Relaxed structures: Al0.625Ga0.375Sb/AlAs0.125Sb0.875 on Al0.8125Ga0.1875Sb(001)

Each layer is strained to the substrate's lattice, and an alloy is one quasirandom cell.

Bulk AlAs0.125Sb0.875, strained in its (001) plane (AlAs0.125Sb0.875), relaxed in r2SCAN+rVV10:
{"group": "C2", "cell": {"a": 12.308, "b": 12.308, "c": 12.1, "beta": 90.0}, "sites": [["Al", "2a", 0, 0.2388, 0], ["Al", "2a", 0, 0.7505, 0], ["Al", "2b", 0, 0.2499, 0.5], ["Al", "2b", 0, 0.7518, 0.5], ["Al", "4c", 0.0004, 0.4988, 0.2475], ["Al", "4c", 0.006, 0.0061, 0.2421], ["Al", "4c", 0.2426, 0.2446, 0.2403], ["Al", "4c", 0.243, 0.0057, 0.007], ["Al", "4c", 0.2491, 0.999, 0.5021], ["Al", "4c", 0.2497, 0.2504, 0.7503], ["As", "4c", 0.1224, 0.1252, 0.1221], ["Sb", "4c", 0.1228, 0.1247, 0.6276], ["Sb", "4c", 0.1246, 0.8773, 0.3725], ["Sb", "4c", 0.1251, 0.3727, 0.3723], ["Sb", "4c", 0.1252, 0.3732, 0.8783], ["Sb", "4c", 0.1253, 0.8769, 0.8766], ["Sb", "4c", 0.1273, 0.6252, 0.6275], ["Sb", "4c", 0.1273, 0.6246, 0.1224]]}

A superlattice of the two layers (41 Al, 4 As, 7 Ga and 44 Sb atoms), relaxed in r2SCAN:
96
Lattice="8.7031 0 0 0 8.7031 0 0 0 36.5667" pbc="T T T"
Al 4.346 0.113 0.709
Ga 4.317 4.255 0.676
Al 0.002 0.009 0.811
Al 0.028 4.341 0.754
Sb 6.497 4.328 2.229
Sb 2.202 0.022 2.307
Sb 6.497 0.022 2.294
Sb 2.202 4.326 2.291
Al 6.519 2.192 3.835
Al 2.207 6.522 3.817
Al 6.493 6.511 3.79
Al 2.181 2.178 3.864
Sb 8.694 6.513 5.324
Sb 4.359 2.18 5.397
Sb 8.693 2.189 5.378
Sb 4.359 6.523 5.386
Ga 4.355 4.353 6.918
Ga 8.697 4.363 6.898
Ga 4.359 8.701 6.916
Al 8.697 8.69 6.892
Sb 2.171 4.356 8.425
Sb 6.529 4.356 8.44
Sb 2.18 8.699 8.435
Sb 6.523 8.699 8.45
Al 2.177 2.183 9.97
Ga 6.523 2.182 9.968
Al 2.178 6.52 9.976
Ga 6.521 6.522 9.974
Sb 4.362 2.19 11.517
Sb 8.691 2.182 11.503
Sb 4.362 6.513 11.517
Sb 8.691 6.522 11.503
Al 8.695 0 13.034
Al 4.361 8.7 13.047
Ga 4.371 4.355 13.068
Al 8.681 4.353 13.055
Sb 2.175 4.357 14.573
Sb 6.526 4.357 14.643
Sb 2.17 8.698 14.569
Sb 6.534 8.698 14.592
Al 2.178 2.175 16.101
Al 2.164 6.528 16.124
Al 6.528 2.148 16.158
Al 6.538 6.556 16.18
Sb 4.327 2.149 17.668
Sb 0.028 2.152 17.674
Sb 0.026 6.551 17.732
Sb 4.326 6.557 17.677
Al 0.01 4.323 19.209
Al 4.343 4.351 19.16
Al 0.119 0.031 19.301
Al 4.241 0.005 19.262
As 2.203 0.03 20.731
Sb 6.51 0.025 20.705
Sb 2.2 4.334 20.727
Sb 6.505 4.323 20.713
Al 2.189 6.636 22.118
Al 2.279 2.081 22.211
Al 6.522 6.532 22.195
Al 6.413 2.166 22.29
Sb 0.013 2.159 23.68
As 4.329 2.155 23.693
Sb 0.022 6.544 23.683
Sb 4.336 6.54 23.698
Al 4.351 0.103 25.143
Al 4.336 4.242 25.123
Al 0 0.005 25.229
Al 0.014 4.346 25.205
Sb 2.197 0.015 26.721
Sb 6.506 0.016 26.723
Sb 2.196 4.334 26.719
Sb 6.508 4.334 26.722
Al 2.192 6.526 28.245
Al 2.177 2.175 28.269
Al 6.529 2.16 28.293
Al 6.513 6.543 28.269
Sb 0.019 2.155 29.818
Sb 4.337 2.155 29.816
Sb 0.018 6.547 29.817
Sb 4.336 6.549 29.814
Al 0.007 4.336 31.333
Al 4.347 4.352 31.308
Al 0.111 0.016 31.417
Al 4.248 0 31.394
As 2.199 0.023 32.846
Sb 6.513 0.017 32.842
Sb 2.194 4.337 32.857
Sb 6.512 4.326 32.854
Al 2.186 6.639 34.244
Al 2.278 2.074 34.331
Al 6.527 6.529 34.34
Al 6.413 2.163 34.425
Sb 0.019 2.15 35.808
As 4.323 2.154 35.812
Sb 4.329 6.545 35.826
Sb 0.031 6.552 35.823
